Relaxed structures from a DFT study of an O vacancy near the interface of amorphous HfO2 on amorphous InGaZnO4

They can include metastable forms and reference structures, such as a clean host or a free molecule. Learned potentials proposed many of the starting structures, and made any amorphous part.

A reaction's end (Ga20H2Hf40In20O159Zn20, charge +2), relaxed in HSE06:
261
Lattice="11 0 0 0 11 0 0 0 26.3517" pbc="T T T"
O 7.907 1.052 0.047
O 6.086 8.426 0.097
In 1.734 9.357 0.243
O 4.383 5.744 0.435
O 5.209 0.103 0.48
Ga 0.901 4.37 0.735
O 3.448 8.311 0.672
In 9.528 2.181 0.889
O 10.42 5.641 0.869
Zn 5.263 2.04 1.007
O 0.214 8.01 1.136
O 7.694 9.794 1.519
Zn 7.008 7.519 1.585
O 7.216 5.449 1.682
In 4.863 9.592 1.823
In 1.92 1.071 1.934
In 9.732 9.567 1.885
O 0.776 10.325 1.871
O 0.862 2.902 2.027
O 1.868 5.421 1.991
Zn 7.298 0.599 2.082
O 3.696 2.178 2.218
Ga 9.035 5.539 2.205
In 3.654 6.636 2.184
O 8.805 7.47 2.33
O 6.664 2.439 2.354
Ga 0.677 6.815 2.484
O 9.286 3.701 2.606
O 9.275 0.918 2.671
O 5.371 7.77 2.763
O 3.244 10.483 2.828
Zn 2.963 3.805 2.892
Zn 6.215 4.226 2.876
O 2.018 7.857 3.15
O 5.895 10.858 3.418
O 4.54 4.921 3.468
O 10.49 5.959 3.639
Ga 1.684 9.653 3.572
Zn 4.288 0.966 3.714
Zn 8.218 2.481 3.822
In 0.138 3.891 3.79
O 10.32 9.312 3.948
O 1.25 0.636 4.101
O 7.669 5.994 4.537
In 9.134 7.611 4.531
In 10.229 0.388 4.6
O 2.027 4.041 4.605
In 5.827 7.153 4.698
Ga 6.872 10.368 4.869
O 6.842 3.254 5.036
O 3.746 6.856 4.997
O 7.289 8.63 5.009
O 10.202 2.674 5.16
O 8.228 0.631 5.269
O 3.8 1.739 5.416
O 2.155 9.501 5.429
In 3.682 4.838 5.529
Ga 7.287 4.806 5.881
Zn 5.526 2.135 6.046
In 2.076 0.633 6.07
Ga 3.071 8.083 6.131
O 6.031 0.097 6.357
O 5.656 5.569 6.354
O 9.938 7.524 6.486
O 0.024 10.771 6.512
Zn 0.402 8.831 6.74
O 4.783 8.534 6.781
Ga 10.647 3.083 6.896
Ga 7.809 0.956 7.105
O 1.846 7.507 7.35
O 0.115 4.792 7.381
O 8.382 4.895 7.362
O 1.049 1.973 7.535
Ga 4.919 10.196 7.526
O 3.269 4.426 7.588
Ga 9.786 6.105 7.597
O 6.54 2.237 7.726
Zn 5.709 7.045 7.674
O 9.268 2.165 7.773
O 3.201 10.853 7.778
Zn 1.756 5.71 7.994
O 8.555 10.625 8.133
In 10.484 0.437 8.456
Zn 2.339 2.778 8.636
O 7.307 7.292 8.706
In 7.845 3.488 8.892
O 0.644 9.573 8.856
Ga 4.433 4.619 9.142
O 5.849 10.449 9.064
O 4.613 6.495 9.178
In 7.645 9.214 9.282
Ga 2.404 10.108 9.284
Zn 5.579 1.425 9.444
O 10.342 6.633 9.357
O 4.046 2.797 9.543
O 6.209 4.54 9.944
O 2.404 5.645 9.929
Ga 10.983 8.292 10.024
O 3.687 9.003 10
O 7.234 2.052 10.34
O 9.283 3.963 10.325
O 2.001 0.405 10.466
O 10.084 0.94 10.486
O 1.448 2.991 10.524
Ga 3.263 7.248 10.471
In 6.381 6.647 10.555
O 9.356 8.943 10.574
Ga 9.705 5.666 10.825
O 1.46 7.975 11.118
O 6.532 8.784 11.06
Ga 4.997 9.884 11.109
O 4.947 0.733 11.221
Ga 1.846 4.616 11.316
In 8.24 0.753 11.522
In 3.232 1.852 11.455
In 10.598 2.814 11.453
Zn 0.59 0.111 11.693
O 8.222 6.317 11.677
Zn 6.565 3.288 11.754
O 4.553 6.739 11.786
O 0.113 5.039 11.881
O 3.375 3.977 12.122
In 8.824 8.415 12.544
O 10.959 9.66 12.726
Ga 4.288 5.333 12.924
O 4.431 9.527 12.855
O 10.685 1.458 13.043
O 7.437 2.025 13.034
Ga 1.072 8.178 12.986
O 8.122 10.435 13.025
O 6.022 4.578 13.079
O 2.506 0.985 13.235
O 10.504 7.166 13.275
H 9.332 3.987 13.424
O 2.231 6.541 13.407
H 8.829 3.415 13.45
Zn 7.5 5.893 13.583
O 1.064 3.691 13.698
Zn 5.741 8.544 13.725
O 7.392 7.749 13.837
Zn 9.998 10.714 14.001
Hf 0.543 5.55 14.084
Zn 3.272 10.35 14.1
Hf 1.28 1.922 14.522
O 1.91 8.752 14.633
Hf 7.191 0.945 14.721
O 4.322 5.518 14.785
O 5.451 2.229 15.219
O 7.564 4.9 15.262
Hf 3.126 7.191 15.328
Hf 5.726 4.19 15.382
O 0.414 0.162 15.477
O 4.841 8.21 15.461
O 8.691 10.791 15.478
O 10.243 5.656 15.642
O 5.847 10.775 15.75
O 8.264 2.285 15.785
O 1.737 5.696 15.822
O 2.688 2.454 15.921
O 10.902 2.642 15.98
O 3.074 10.723 16.001
Hf 9.165 4.098 16.295
Hf 9.795 1.034 16.602
Hf 4.391 1.132 16.64
Hf 1.293 9.686 16.704
O 7.537 7.748 16.963
Hf 6.006 9.078 17.008
O 2.416 7.886 17.141
O 10.744 8.127 17.058
O 5.575 4.442 17.328
Hf 0.558 6.303 17.381
Hf 1.712 3.25 17.549
O 10.873 4.288 17.677
O 10.297 10.512 17.837
O 8.313 4.656 17.95
O 5.853 1.54 18.034
O 5.154 7.543 18.095
Hf 9.011 8.656 18.155
O 9.29 1.934 18.345
O 3.452 2.295 18.308
Hf 6.747 6.144 18.264
O 7.497 10.039 18.286
O 4.836 10.133 18.421
O 2.086 10.281 18.38
O 2.075 5.131 18.519
O 0.97 1.923 18.759
Hf 3.507 8.549 19.057
Hf 5.238 3.256 19.173
O 10.593 6.144 19.309
O 8.144 7.182 19.323
Hf 9.845 3.718 19.369
Hf 6.286 0.284 19.695
Hf 9.868 0.388 19.704
O 1.672 7.783 19.713
Hf 2.578 0.816 19.758
O 5.804 5.31 19.78
O 10.005 9.078 19.936
O 6.831 2.531 20.199
Hf 1.389 5.79 20.349
O 4.572 1.281 20.386
O 8.632 4.733 20.533
O 3.013 9.936 20.625
O 8.148 0.065 20.682
O 0.615 0.171 20.714
O 0.415 4.057 20.732
O 4.247 7.63 20.702
O 9.765 2.156 20.807
O 4.179 3.829 20.81
Hf 9.277 6.62 20.979
Hf 0.8 9.105 21.085
O 2.299 2.031 21.401
O 6.011 9.957 21.42
Hf 4.66 5.738 21.628
O 0.17 7.045 21.747
Hf 7.498 3.591 21.794
Hf 0.428 2.272 21.936
O 7.976 7.836 21.89
O 2.534 5.919 21.978
Hf 4.145 2.347 22.345
O 6.512 5.253 22.316
Hf 4.214 9.231 22.28
Hf 7.923 9.794 22.342
O 10.108 9.593 22.547
O 2.112 8.68 22.611
O 4.048 0.237 22.852
O 6.169 2.437 22.902
O 8.953 5.616 22.861
O 5.112 7.413 23.111
O 4.163 4.303 23.223
O 8.706 2.937 23.277
O 0.635 0.848 23.483
Hf 1.559 6.956 23.46
O 0.419 3.427 23.564
Hf 7.261 6.762 23.587
O 8.527 0.152 23.949
O 7.273 8.812 24.077
O 3.28 2.132 24.314
Hf 9.707 4.436 24.385
Hf 10.399 10.448 24.374
O 3.982 9.284 24.514
O 6.134 0.331 24.585
Hf 7.327 2.004 24.596
O 0.105 6.047 24.588
O 2.979 6.349 24.697
Hf 4.141 0.255 24.881
O 5.914 5.87 24.906
O 0.635 8.658 24.895
Hf 1.224 2.074 25.046
Hf 4.015 4.371 25.189
O 8.524 6.372 25.25
Hf 4.593 7.441 25.335
O 8.268 3.605 25.645
O 5.586 3.099 25.747
Hf 7.291 10.037 25.78
O 10.798 0.816 25.928
Hf 10.184 7.31 25.861
O 9.313 9.267 25.864
O 10.765 3.349 25.967
O 2.276 3.717 26.017
O 2.394 0.412 26.134
Zn 6.864 4.826 26.246

A reaction's end (Ga20H2Hf40In20O159Zn20, charge +2), relaxed in r2SCAN:
261
Lattice="11 0 0 0 11 0 0 0 26.3517" pbc="T T T"
O 7.87 1.044 0.046
O 6.045 8.393 0.118
In 1.71 9.315 0.244
O 4.367 5.698 0.426
O 5.172 0.085 0.46
Ga 0.872 4.327 0.722
O 3.427 8.263 0.663
In 9.534 2.157 0.885
O 10.384 5.596 0.881
Zn 5.221 2.024 0.993
O 0.198 7.958 1.133
O 7.632 9.784 1.535
Zn 6.951 7.484 1.616
O 7.171 5.425 1.677
In 4.844 9.563 1.821
In 1.886 1.049 1.908
In 9.69 9.534 1.881
O 0.738 10.294 1.865
O 0.729 2.827 1.975
O 1.827 5.34 2.031
Zn 7.26 0.602 2.073
O 3.653 2.176 2.218
Ga 8.991 5.513 2.213
In 3.628 6.586 2.187
O 6.61 2.431 2.342
O 8.761 7.446 2.326
Ga 0.649 6.775 2.498
O 9.226 3.676 2.62
O 9.24 0.887 2.663
O 5.323 7.742 2.808
O 3.212 10.463 2.819
Zn 6.169 4.214 2.884
Zn 2.986 3.788 2.98
O 1.999 7.821 3.149
O 5.848 10.86 3.408
O 4.522 4.92 3.518
Ga 1.656 9.621 3.577
Zn 4.241 0.953 3.717
O 10.446 5.934 3.656
Zn 8.164 2.455 3.817
In 0.107 3.854 3.773
O 10.29 9.277 3.952
O 1.233 0.611 4.099
O 7.588 5.971 4.546
In 9.075 7.584 4.544
In 10.198 0.369 4.587
O 1.987 3.969 4.657
In 5.725 7.114 4.771
Ga 6.822 10.337 4.851
O 6.804 3.217 5.035
O 7.227 8.599 5.019
O 3.633 6.759 5.071
O 8.18 0.609 5.244
O 10.182 2.651 5.174
O 3.752 1.751 5.42
O 2.132 9.456 5.435
In 3.593 4.759 5.699
Ga 7.233 4.773 5.888
Zn 5.485 2.101 6.04
In 2.046 0.595 6.086
Ga 2.986 8.018 6.182
O 5.965 0.043 6.348
O 5.583 5.481 6.422
O 9.887 7.51 6.51
O 10.994 10.735 6.497
O 4.732 8.411 6.832
Zn 0.346 8.803 6.777
Ga 10.644 3.083 6.904
Ga 7.792 0.924 7.077
O 8.363 4.886 7.343
O 1.779 7.494 7.444
O 0.108 4.773 7.484
Ga 4.875 10.111 7.512
O 1.024 1.943 7.566
Ga 9.779 6.086 7.625
O 6.522 2.201 7.691
O 9.254 2.132 7.753
O 3.18 4.462 7.826
Zn 5.517 6.879 7.812
O 3.156 10.763 7.782
O 8.526 10.579 8.098
Zn 1.713 5.748 8.26
In 10.462 0.412 8.436
Zn 2.302 2.824 8.638
O 7.189 7.236 8.723
In 7.828 3.455 8.838
O 0.589 9.555 8.861
O 5.799 10.371 9.06
In 7.611 9.162 9.247
Ga 2.369 10.015 9.298
Zn 5.645 1.342 9.42
O 4.552 6.327 9.433
O 10.299 6.693 9.398
O 4.074 2.588 9.458
Ga 4.416 4.445 9.563
O 3.686 8.91 9.983
O 6.285 4.454 10.108
Ga 10.916 8.342 10.098
O 9.252 4.002 10.242
O 2.12 5.82 10.247
O 7.322 1.939 10.257
O 2.024 0.312 10.515
O 10.104 0.878 10.484
O 1.526 3.017 10.576
In 6.415 6.637 10.635
O 9.295 9.078 10.637
Ga 3.217 7.252 10.682
Ga 9.684 5.676 10.856
O 6.55 8.81 11.111
Ga 4.984 9.873 11.07
O 5.084 0.703 11.267
In 10.558 2.798 11.305
O 1.376 8.224 11.256
In 3.309 1.775 11.376
In 8.227 0.593 11.471
O 3.775 4.103 11.642
Ga 1.866 4.568 11.593
Zn 0.577 0.036 11.696
Zn 6.853 3.325 11.728
O 8.246 6.417 11.67
O 10.955 4.932 11.99
O 4.62 6.823 12.007
In 8.769 8.492 12.634
O 4.31 9.467 12.761
O 7.758 2.091 12.929
Ga 4.582 5.204 12.884
O 10.784 9.758 12.899
O 10.913 1.564 12.956
Ga 0.957 8.266 13.112
O 6.317 4.577 13.192
O 8.024 10.505 13.201
O 2.704 1.07 13.258
O 10.434 7.186 13.336
O 1.615 3.907 13.421
O 2.006 6.573 13.485
Zn 5.592 8.272 13.453
Zn 7.86 5.891 13.786
O 7.322 7.709 13.849
H 9.196 4.838 14.001
Zn 10.097 0.059 14.108
Hf 0.347 5.496 14.097
Zn 3.346 10.346 14.102
Hf 1.431 2.135 14.345
H 8.106 3.056 14.286
Hf 7.227 0.946 14.635
O 4.299 5.364 14.704
O 1.886 8.793 14.693
O 5.468 2.187 15.043
O 7.85 3.034 15.249
Hf 3.044 7.011 15.261
O 4.715 8.117 15.261
Hf 5.854 4.179 15.39
O 0.713 0.355 15.458
O 10.773 2.984 15.477
O 8.927 0.584 15.562
O 5.996 10.763 15.7
O 2.78 2.578 15.835
O 10.294 5.999 15.842
O 1.734 5.46 15.911
O 7.309 5.496 15.873
O 3.309 10.681 16.007
Hf 9.175 4.42 16.227
Hf 4.421 1.257 16.524
Hf 1.333 9.703 16.649
Hf 10.405 1.342 16.815
Hf 5.78 9 16.753
O 7.507 8.136 16.896
O 2.386 7.795 17.078
O 10.803 8.239 17.098
O 5.374 4.196 17.283
Hf 1.919 3.512 17.431
Hf 0.639 6.423 17.466
O 10.928 4.25 17.6
O 10.475 10.581 17.784
O 5.058 7.353 17.866
O 5.779 1.43 18.001
O 8.344 4.595 17.993
Hf 6.737 6.099 18.072
Hf 9.033 8.756 18.114
O 0.983 1.876 18.164
O 9.239 1.998 18.279
O 3.417 2.342 18.307
O 2.261 10.22 18.291
O 5.075 9.867 18.515
O 2.165 5.231 18.585
O 7.944 10.393 18.594
Hf 3.528 8.45 19.003
Hf 5.222 3.207 19.142
O 8.123 7.158 19.137
Hf 9.835 3.78 19.307
O 10.579 6.077 19.271
O 5.854 5.236 19.635
O 1.616 7.77 19.645
Hf 6.269 0.214 19.745
Hf 9.581 0.373 19.656
Hf 2.549 0.775 19.66
O 9.946 8.96 19.957
O 6.825 2.452 20.139
O 4.519 1.222 20.344
Hf 1.366 5.772 20.401
O 0.512 0.178 20.507
O 0.481 3.972 20.634
O 8.651 4.752 20.558
O 4.23 7.556 20.637
O 2.977 9.912 20.579
O 9.707 2.177 20.72
O 4.17 3.806 20.784
Hf 9.226 6.682 20.898
O 8.062 0.181 20.956
Hf 0.761 9.124 21.025
O 2.245 1.971 21.312
O 5.956 9.892 21.426
Hf 4.656 5.692 21.59
Hf 7.491 3.512 21.717
O 0.136 7.011 21.716
O 7.881 7.819 21.834
Hf 0.37 2.208 21.869
O 2.528 5.922 22
Hf 4.099 2.309 22.309
O 6.503 5.191 22.259
Hf 4.16 9.204 22.258
Hf 7.869 9.761 22.403
O 10.068 9.556 22.535
O 2.056 8.68 22.57
O 4.006 0.203 22.825
O 6.127 2.395 22.853
O 8.95 5.663 22.856
O 5.069 7.371 23.073
O 8.681 2.892 23.228
O 4.133 4.274 23.199
O 0.604 0.796 23.425
O 0.386 3.388 23.489
Hf 1.515 6.965 23.47
Hf 7.239 6.709 23.556
O 8.505 0.095 24.006
O 7.239 8.74 24.114
O 3.234 2.1 24.267
Hf 9.672 4.411 24.331
Hf 10.386 10.401 24.367
O 3.947 9.252 24.494
O 6.108 0.282 24.553
Hf 7.288 1.978 24.572
O 0.078 6.011 24.587
O 2.938 6.34 24.7
Hf 4.109 0.228 24.864
O 5.878 5.824 24.872
O 0.607 8.612 24.879
Hf 1.187 2.054 24.991
Hf 3.994 4.335 25.171
O 8.475 6.328 25.263
Hf 4.573 7.411 25.316
O 8.223 3.59 25.591
O 5.549 3.038 25.704
Hf 7.266 10.013 25.795
O 10.78 0.793 25.894
O 10.735 3.34 25.907
Hf 10.143 7.257 25.869
O 9.292 9.233 25.895
O 2.251 3.676 26.001
O 2.367 0.384 26.109
Zn 6.857 4.829 26.229

A reaction's end (Ga20H2Hf40In20O159Zn20, charge +2), relaxed in r2SCAN:
261
Lattice="11 0 0 0 11 0 0 0 26.3517" pbc="T T T"
O 7.878 1.025 0.038
O 6.073 8.384 0.121
In 1.739 9.301 0.262
O 5.195 0.068 0.461
O 4.415 5.682 0.458
Ga 0.901 4.329 0.733
O 3.46 8.255 0.682
In 9.517 2.168 0.882
O 10.403 5.591 0.91
Zn 5.257 2.009 0.995
O 0.227 7.961 1.144
O 7.645 9.778 1.544
Zn 6.995 7.503 1.625
O 7.202 5.433 1.705
In 4.862 9.567 1.838
In 1.914 1.046 1.925
In 9.719 9.572 1.874
O 0.773 10.295 1.871
O 0.803 2.85 2.007
O 1.861 5.364 2.015
Zn 7.286 0.597 2.078
O 3.694 2.163 2.211
In 3.657 6.591 2.208
O 6.658 2.434 2.331
Ga 9.016 5.516 2.251
O 8.807 7.463 2.318
Ga 0.676 6.777 2.505
O 9.278 0.864 2.634
O 9.254 3.668 2.637
O 5.363 7.749 2.804
O 3.235 10.454 2.85
Zn 2.985 3.775 2.942
Zn 6.18 4.209 2.876
O 2.019 7.826 3.163
O 5.872 10.873 3.413
O 4.53 4.908 3.51
Ga 1.655 9.621 3.592
Zn 4.261 0.955 3.728
O 10.472 5.94 3.666
Zn 8.18 2.464 3.833
In 0.134 3.863 3.787
O 10.348 9.308 3.945
O 1.264 0.632 4.097
O 7.641 6.01 4.53
In 9.124 7.623 4.526
In 10.227 0.402 4.582
O 2.018 3.988 4.632
In 5.781 7.168 4.765
Ga 6.864 10.382 4.854
O 6.808 3.252 5.027
O 7.284 8.647 5.017
O 3.685 6.812 5.053
O 8.206 0.673 5.224
O 10.202 2.656 5.174
O 3.775 1.772 5.412
O 2.114 9.461 5.464
In 3.64 4.796 5.629
Ga 7.268 4.808 5.862
In 2.061 0.644 6.085
Zn 5.492 2.151 6.052
Ga 3.04 8.05 6.193
O 6.021 0.111 6.347
O 5.631 5.54 6.39
O 9.945 7.567 6.473
O 0.013 10.798 6.492
Zn 0.407 8.856 6.742
O 4.797 8.495 6.777
Ga 10.64 3.109 6.906
Ga 7.809 0.992 7.075
O 8.383 4.919 7.322
O 0.135 4.819 7.357
O 1.849 7.527 7.476
Ga 4.935 10.176 7.509
O 1.03 1.99 7.589
Ga 9.802 6.122 7.555
O 9.239 2.184 7.748
O 6.515 2.257 7.718
O 3.199 4.464 7.717
Zn 5.665 6.989 7.726
O 3.219 10.83 7.747
O 8.546 10.634 8.083
Zn 1.716 5.735 8.162
In 10.474 0.468 8.439
Zn 2.295 2.773 8.74
O 7.311 7.252 8.688
O 0.652 9.639 8.832
In 7.801 3.545 8.869
O 5.859 10.432 9.061
In 7.664 9.191 9.223
O 4.629 6.497 9.289
O 10.437 6.705 9.276
Ga 2.429 10.093 9.264
Zn 5.628 1.443 9.425
Ga 4.301 4.625 9.359
O 4.059 2.742 9.54
Ga 10.992 8.366 10.002
O 3.715 8.978 9.974
O 9.414 4.062 10.053
O 6.168 4.509 10.121
O 2.495 5.554 10.157
O 7.304 2.095 10.323
O 2.09 0.452 10.404
O 10.09 0.959 10.475
O 9.358 9.006 10.549
In 6.438 6.628 10.588
Ga 3.266 7.252 10.573
O 1.515 3.014 10.67
Ga 9.739 5.732 10.708
Ga 5.021 9.898 11.047
O 1.466 8.005 11.081
O 6.576 8.797 11.077
O 5.071 0.733 11.219
In 10.542 2.871 11.33
In 8.187 0.678 11.465
In 3.341 1.837 11.461
Zn 0.672 0.238 11.635
O 8.293 6.377 11.59
Ga 1.912 4.562 11.666
Zn 6.557 3.299 11.819
O 0.041 5.086 11.869
O 4.642 6.798 11.938
O 3.668 3.945 12.072
In 8.687 8.376 12.489
H 8.932 3.98 12.7
O 0.089 9.798 12.657
O 4.332 9.513 12.751
H 8.681 3.304 12.929
O 10.72 1.598 13.025
O 7.269 1.88 12.991
Ga 4.523 5.277 12.956
Ga 1.059 8.257 12.95
O 8.191 10.402 13.022
O 2.557 1.019 13.246
O 6.231 4.595 13.327
O 2.101 6.589 13.329
O 10.449 7.335 13.318
Zn 5.549 8.273 13.447
O 1.33 3.861 13.541
O 7.268 7.681 13.82
Zn 10.048 10.751 13.919
Hf 0.295 5.598 13.983
Zn 7.723 5.893 14.1
Zn 3.277 10.341 14.075
Hf 1.302 2.053 14.415
O 1.862 8.795 14.642
Hf 7.179 0.899 14.717
O 9.491 5.126 14.706
O 4.094 5.401 14.779
O 5.471 2.201 15.2
Hf 2.939 7.113 15.224
O 4.696 8.105 15.272
O 0.503 0.228 15.426
O 8.77 10.82 15.442
Hf 5.535 4.173 15.493
O 8.258 2.315 15.728
O 5.848 10.729 15.737
O 1.281 5.906 15.788
O 2.704 2.524 15.873
O 10.953 2.7 15.934
O 7.187 5.177 15.938
O 3.138 10.684 15.988
Hf 9.072 4.042 16.341
Hf 9.881 1.035 16.55
Hf 4.353 1.176 16.595
Hf 1.298 9.734 16.658
Hf 5.797 8.922 16.769
O 7.511 8.011 16.92
O 2.432 7.87 17.114
O 10.718 8.111 17.096
O 5.178 4.192 17.398
Hf 1.645 3.294 17.491
O 10.819 4.515 17.484
Hf 0.79 6.525 17.729
O 10.459 10.553 17.821
O 5.069 7.333 17.92
O 5.745 1.409 18.043
O 8.292 4.565 18.087
O 9.307 2.043 18.228
Hf 6.731 6.022 18.176
Hf 9.005 8.704 18.161
O 3.329 2.175 18.284
O 2.177 10.275 18.321
O 5.058 9.869 18.489
O 2.111 5.036 18.583
O 7.96 10.4 18.566
O 0.867 2.075 18.775
Hf 3.544 8.464 19.03
Hf 5.109 3.144 19.189
O 8.105 7.112 19.196
Hf 9.905 3.83 19.341
O 10.619 5.987 19.408
Hf 9.623 0.487 19.609
O 1.626 7.617 19.557
Hf 2.482 0.792 19.732
O 5.836 5.182 19.731
Hf 6.275 0.223 19.755
O 9.987 8.734 19.977
O 6.773 2.406 20.143
O 4.483 1.224 20.378
Hf 1.447 5.665 20.511
O 0.432 0.114 20.597
O 8.678 4.735 20.607
O 2.941 9.859 20.587
O 9.645 2.225 20.745
O 4.232 7.536 20.651
O 4.058 3.804 20.81
O 0.455 3.989 20.823
O 8.114 0.143 20.918
Hf 9.274 6.676 20.955
Hf 0.721 9.076 21.08
O 2.212 1.923 21.431
O 5.964 9.899 21.427
Hf 4.703 5.668 21.633
Hf 7.514 3.456 21.695
O 0.22 6.962 21.77
O 7.882 7.812 21.845
Hf 0.326 2.18 21.922
O 2.593 5.921 22.083
Hf 4.089 2.29 22.346
O 6.553 5.148 22.298
Hf 4.157 9.179 22.271
Hf 7.871 9.754 22.394
O 10.111 9.493 22.549
O 2.069 8.665 22.595
O 4.011 0.17 22.838
O 6.135 2.36 22.847
O 9.01 5.706 22.902
O 5.099 7.353 23.081
O 4.181 4.248 23.235
O 8.681 2.902 23.253
O 0.603 0.772 23.466
O 0.387 3.353 23.544
Hf 1.539 6.964 23.533
Hf 7.269 6.699 23.57
O 8.529 0.076 23.986
O 7.265 8.73 24.12
O 3.249 2.067 24.293
Hf 9.695 4.399 24.36
Hf 10.392 10.382 24.389
O 3.959 9.222 24.505
O 6.124 0.265 24.55
Hf 7.273 1.984 24.586
O 0.106 5.989 24.64
O 2.969 6.319 24.749
Hf 4.124 0.202 24.875
O 5.903 5.813 24.887
O 0.627 8.591 24.903
Hf 1.203 2.028 25.027
Hf 4.028 4.329 25.206
O 8.483 6.306 25.306
Hf 4.605 7.398 25.339
O 8.254 3.57 25.633
O 5.581 3.01 25.697
Hf 7.278 10.004 25.799
O 10.785 0.774 25.921
O 10.76 3.329 25.945
Hf 10.157 7.243 25.905
O 9.307 9.223 25.913
O 2.279 3.661 26.016
O 2.387 0.362 26.125
Zn 6.928 4.871 26.242
